Relaxed point defects in BiNaS2 (I41/amd)

Each is one defect in a periodic cell, named by the atoms that it adds and removes. Nearby atoms may have rearranged, and its site needn't be the most stable one. Unless it was free, the lattice is the bulk crystal's, which may come from another functional.

One Bi vacancy (Bi15Na16S32, net moment 0.3 μB), relaxed in r2SCAN:
63
Lattice="-11.3138 0 0 0 -11.3138 0 16.9706 16.9706 11.6898" pbc="T T T"
Bi -5.583 -11.261 0.032
Na -2.853 -8.508 0.002
Na -2.846 -2.805 0.002
S -5.769 -8.533 0.105
S -0.036 -8.399 0.094
Bi 0.036 -5.652 0.097
S -5.756 -2.865 0.103
S -0.024 -2.892 0.114
S -5.622 -5.619 2.83
Bi -0.043 -2.625 2.804
S -5.632 0.036 2.809
Bi -0.065 2.824 2.788
S 0.034 -5.789 2.856
Na 2.835 -5.675 2.932
Na -2.784 -5.646 2.859
Bi -5.736 -2.881 2.916
S 0.079 -0.072 2.884
Na -2.739 0.014 2.864
Bi -5.742 2.783 2.908
S -2.747 -2.821 3.044
S 2.926 -2.836 3.019
S -2.749 2.848 3.047
S 2.923 2.782 3.013
Na 2.831 -0.023 3.162
Na 5.684 5.65 5.673
S 5.793 -2.85 5.757
S 0.111 -2.84 5.8
Bi -2.88 -2.725 5.789
Na 0.035 -0.001 5.771
S 0.108 2.841 5.778
S 5.788 2.837 5.758
Bi 8.425 2.793 5.827
Na 0.056 5.661 5.784
Na 5.685 -0.005 5.898
Bi 2.706 2.771 5.867
Bi 2.707 8.434 5.876
S 8.52 -0.054 5.953
S 2.881 0.096 6.001
S 2.9 5.752 6.006
S 8.519 5.581 6.054
S 8.448 2.727 8.701
Na 11.29 2.836 8.732
S 2.815 2.938 8.688
Bi 8.493 5.753 8.654
S 8.459 8.362 8.7
Na 11.296 8.514 8.736
S 2.819 8.581 8.692
Na 5.634 2.789 8.831
Bi 2.708 5.598 8.801
S 11.408 5.674 8.809
Na 5.641 8.511 8.827
Bi 2.912 11.251 8.802
Bi 8.538 11.401 8.82
S 5.543 11.309 8.899
S 11.194 11.334 8.896
S 5.838 5.642 9.079
S 6.276 5.636 11.085
S 13.891 5.655 11.64
S 8.377 11.322 11.604
S 14.011 11.311 11.612
Na 8.377 8.506 11.667
Bi 11.355 11.374 11.681
Na 8.386 14.135 11.673
